Relaxed structures from a DFT study of one Ru atom on free-standing monolayer 1H-MoS2 with two neighbouring empty S columns

They can include metastable forms and reference structures, such as a clean host or a free molecule. Learned potentials proposed many of the starting structures, and made any amorphous part.

A slab (Mo27RuS50), relaxed in r2SCAN+rVV10:
78
Lattice="14.2758 8.2421 0 -14.2758 8.2421 0 0 0 17" pbc="T T F"
S -2.357 4.095 6.831
S 2.331 12.425 6.845
S 0.724 3.988 6.888
S -5.563 4.121 6.858
S 3.92 4.063 6.883
S 7.145 4.135 6.881
S -0.8 6.85 6.867
S 2.363 6.819 6.876
S -10.434 6.867 6.855
S -7.181 6.882 6.86
S -3.977 6.88 6.854
S 5.558 6.853 6.883
S 8.802 6.905 6.896
S 12.125 7.009 6.858
S -12.106 9.451 6.872
S -8.788 9.613 6.875
S -5.56 9.641 6.867
S -2.368 9.646 6.858
S 0.791 9.609 6.861
S 3.953 9.606 6.867
S 7.149 9.607 6.87
S 10.385 9.632 6.863
S -3.907 12.419 6.875
S 5.528 12.361 6.864
S -0.713 12.458 6.852
Mo 0.645 2.154 8.444
Mo -2.337 2.3 8.419
Mo -7.158 5.044 8.411
Mo -3.967 5.037 8.402
Mo -0.817 4.998 8.421
Mo 2.338 4.971 8.429
Mo 5.532 5.012 8.43
Mo 8.766 5.063 8.428
Mo -12.062 7.637 8.416
Mo -8.788 7.785 8.416
Mo -5.571 7.795 8.41
Mo -2.384 7.797 8.41
Mo 0.784 7.769 8.418
Mo 3.953 7.765 8.425
Mo 7.166 7.783 8.433
Mo 10.422 7.847 8.442
Mo -10.407 10.466 8.426
Mo -7.163 10.535 8.421
Mo 2.36 10.544 8.411
Mo 5.546 10.525 8.419
Mo 8.739 10.538 8.419
Mo -3.948 10.566 8.415
Mo -0.769 10.565 8.41
Mo 3.919 13.29 8.412
Mo -2.274 13.353 8.41
Mo 0.826 13.425 8.396
Mo -0.483 15.912 8.361
S 0.721 3.997 9.983
S -5.561 4.135 9.96
S -2.385 4.085 9.975
S 3.919 4.062 9.974
S 7.148 4.127 9.973
S 2.359 6.827 9.974
S -10.431 6.864 9.974
S -7.176 6.88 9.963
S -3.977 6.876 9.959
S -0.808 6.857 9.966
S 5.553 6.855 9.977
S 8.798 6.897 9.977
S -12.104 9.458 9.993
S -8.783 9.608 9.965
S -5.555 9.634 9.963
S -2.364 9.644 9.963
S 0.791 9.617 9.965
S 3.947 9.616 9.97
S 7.148 9.62 9.977
S 10.39 9.655 9.996
S -3.892 12.415 9.96
S 2.319 12.429 9.962
S 5.527 12.368 9.963
S -0.707 12.456 9.958
S -2.084 15.244 9.988
Ru -0.983 1.006 10.169

A slab (Mo27RuS50, net moment 2 μB), relaxed in r2SCAN+rVV10:
78
Lattice="14.2758 8.2421 0 -14.2758 8.2421 0 0 0 17" pbc="T T F"
S 12.047 6.996 6.83
S -2.345 4.023 6.903
S 0.744 3.976 6.926
S -5.545 4.125 6.901
S 3.934 4.067 6.918
S -0.795 6.831 6.919
S 2.361 6.82 6.912
S 5.55 6.849 6.909
S -10.389 6.85 6.891
S -7.152 6.877 6.908
S -3.953 6.86 6.911
S 8.759 6.886 6.897
S -12.081 9.501 6.905
S -8.77 9.612 6.915
S -5.539 9.631 6.918
S -2.355 9.642 6.92
S 0.787 9.618 6.914
S 3.958 9.606 6.905
S 7.153 9.613 6.898
S 10.39 9.634 6.879
S -7.126 12.363 6.913
S -3.897 12.416 6.926
S 2.371 12.419 6.893
S 5.549 12.361 6.908
S -0.715 12.47 6.919
Mo -2.286 2.183 8.444
Mo 10.374 7.823 8.432
Mo 13.399 8.129 8.358
Mo 8.749 10.536 8.45
Mo 0.642 2.141 8.463
Mo -7.138 5.038 8.458
Mo -3.952 5.009 8.458
Mo -0.8 4.965 8.465
Mo 2.352 4.972 8.467
Mo 5.541 5.011 8.462
Mo 8.758 5.061 8.458
Mo -11.994 7.693 8.456
Mo -8.762 7.781 8.456
Mo -5.548 7.785 8.463
Mo -2.37 7.783 8.467
Mo 0.788 7.763 8.465
Mo 3.955 7.762 8.459
Mo 7.157 7.781 8.454
Mo -10.387 10.478 8.466
Mo -7.149 10.529 8.464
Mo 2.373 10.542 8.455
Mo 5.557 10.522 8.456
Mo -3.937 10.565 8.469
Mo -0.769 10.575 8.472
Mo 3.952 13.284 8.461
Mo -2.287 13.381 8.463
Mo 0.847 13.38 8.479
S -2.351 4.01 10.007
S 0.74 3.979 10.011
S -5.543 4.118 10.009
S 3.937 4.069 10.012
S -0.795 6.829 10.013
S 2.366 6.824 10.014
S -10.391 6.873 10.015
S -7.155 6.875 10.01
S -3.956 6.852 10.014
S 5.556 6.854 10.007
S 8.776 6.897 9.998
S 12.105 7.074 10.019
S -12.09 9.49 10.044
S -8.766 9.605 10.007
S -5.542 9.629 10.013
S -2.357 9.638 10.02
S 0.797 9.615 10.011
S 3.96 9.607 10.007
S 7.159 9.613 10.007
S 10.395 9.627 10.002
S -7.123 12.368 10.01
S -3.902 12.429 10.005
S 2.359 12.4 10.018
S 5.553 12.357 10.01
S -0.727 12.477 10.038
Ru 0.456 15.284 10.17

A slab (Mo27RuS50), relaxed in r2SCAN+rVV10:
78
Lattice="14.2758 8.2421 0 -14.2758 8.2421 0 0 0 17" pbc="T T F"
S -2.346 4.051 6.847
S 2.372 12.398 6.832
S 2.135 1.278 6.872
S 0.734 4.018 6.856
S -5.554 4.126 6.861
S 3.935 4.07 6.877
S 2.373 6.828 6.862
S -10.456 6.879 6.888
S -7.184 6.883 6.876
S -3.976 6.867 6.868
S -0.804 6.853 6.865
S 5.573 6.851 6.868
S 8.805 6.893 6.877
S -8.794 9.61 6.885
S -5.558 9.633 6.885
S -2.378 9.635 6.873
S 0.791 9.61 6.86
S 3.974 9.603 6.855
S 7.173 9.613 6.859
S 10.436 9.641 6.854
S -7.119 12.367 6.883
S -3.891 12.416 6.899
S -0.738 12.425 6.866
S 5.537 12.37 6.867
S -2.14 15.242 6.861
Mo -2.234 2.248 8.398
Mo 0.586 2.222 8.416
Mo 3.863 2.242 8.428
Mo -7.152 5.041 8.419
Mo -3.961 5.018 8.412
Mo -0.804 4.995 8.413
Mo 2.352 4.985 8.417
Mo 5.545 5.016 8.423
Mo 8.771 5.063 8.431
Mo -12.084 7.728 8.444
Mo -8.798 7.784 8.43
Mo -5.57 7.787 8.427
Mo -2.383 7.786 8.421
Mo 0.792 7.767 8.412
Mo 3.969 7.765 8.412
Mo 7.179 7.786 8.417
Mo 10.429 7.842 8.412
Mo 13.54 8.116 8.364
Mo -7.166 10.53 8.432
Mo -0.776 10.545 8.422
Mo 2.383 10.533 8.403
Mo 5.564 10.524 8.411
Mo 8.769 10.54 8.411
Mo -3.949 10.56 8.435
Mo -2.266 13.349 8.446
Mo 0.828 13.313 8.42
Mo 3.925 13.281 8.421
S 2.14 1.273 9.994
S -2.349 4.039 9.963
S 0.733 4.021 9.975
S -5.548 4.122 9.965
S 3.932 4.077 9.967
S 7.151 4.13 9.976
S -0.797 6.848 9.964
S 2.373 6.833 9.964
S -10.45 6.871 9.982
S -7.18 6.874 9.974
S -3.971 6.856 9.971
S 5.569 6.86 9.965
S 8.808 6.91 9.962
S 12.16 7.061 9.99
S -8.796 9.608 9.975
S -5.56 9.627 9.979
S -2.366 9.626 9.98
S 0.804 9.604 9.961
S 3.97 9.606 9.96
S 7.174 9.619 9.965
S 10.437 9.648 9.96
S -3.901 12.416 9.98
S -0.715 12.418 9.999
S 2.351 12.379 9.976
S 5.539 12.359 9.967
Ru 0.385 15.136 10.168

A slab (Mo27RuS50, net moment 2 μB), relaxed in r2SCAN+rVV10:
78
Lattice="14.2758 8.2421 0 -14.2758 8.2421 0 0 0 17" pbc="T T F"
S 2.13 1.265 6.918
S 0.725 4.007 6.933
S -2.388 4.098 6.903
S 3.915 4.091 6.936
S -5.579 4.167 6.926
S 7.136 4.157 6.924
S 2.362 6.838 6.934
S -10.48 6.885 6.948
S -7.207 6.913 6.931
S -3.994 6.905 6.907
S -0.806 6.866 6.915
S 5.551 6.874 6.939
S 8.772 6.942 6.94
S 12.071 7.122 6.926
S -8.811 9.628 6.938
S 0.812 9.626 6.938
S 7.134 9.642 6.939
S -5.568 9.669 6.912
S -2.362 9.672 6.9
S 10.336 9.694 6.913
S 2.392 12.359 6.944
S 5.533 12.38 6.945
S -3.922 12.462 6.902
S -0.703 12.536 6.862
S 3.962 9.609 6.951
Mo 0.192 15.046 7.096
Mo -3.946 10.605 8.447
Mo -2.295 13.41 8.425
Mo 0.634 2.19 8.498
Mo -2.366 2.296 8.47
Mo 3.861 2.261 8.488
Mo -0.826 5.011 8.464
Mo 2.334 4.996 8.486
Mo 5.532 5.034 8.481
Mo -7.163 5.078 8.486
Mo -3.985 5.071 8.469
Mo 8.756 5.096 8.467
Mo -12.105 7.703 8.489
Mo -8.816 7.806 8.49
Mo -5.581 7.83 8.464
Mo -2.393 7.819 8.453
Mo 0.776 7.779 8.476
Mo 3.954 7.769 8.494
Mo 7.154 7.81 8.491
Mo 10.377 7.887 8.499
Ru 13.268 8.492 8.484
Mo 2.388 10.52 8.523
Mo 5.548 10.541 8.502
Mo -7.171 10.56 8.467
Mo -0.767 10.589 8.455
Mo 8.718 10.582 8.487
Mo 0.915 13.267 8.537
Mo 3.938 13.279 8.509
S 2.184 1.292 10.05
S 0.715 4.026 10.032
S -2.388 4.107 10.03
S 3.923 4.094 10.031
S 7.15 4.148 10.019
S -5.565 4.176 10.035
S 2.346 6.839 10.038
S -7.187 6.924 10.028
S -3.985 6.915 10.015
S -0.825 6.866 10.013
S 5.556 6.862 10.04
S 8.778 6.92 10.037
S 12.126 7.086 9.996
S -8.792 9.638 10.026
S 0.762 9.622 10.035
S -5.549 9.676 10.005
S -2.367 9.672 9.996
S -3.888 12.464 9.988
S -0.767 12.461 10.014
S -10.455 6.874 10.051
S 3.971 9.592 10.062
S 7.148 9.638 10.051
S 10.355 9.698 10.06
S 2.446 12.359 10.138
S 5.553 12.387 10.052
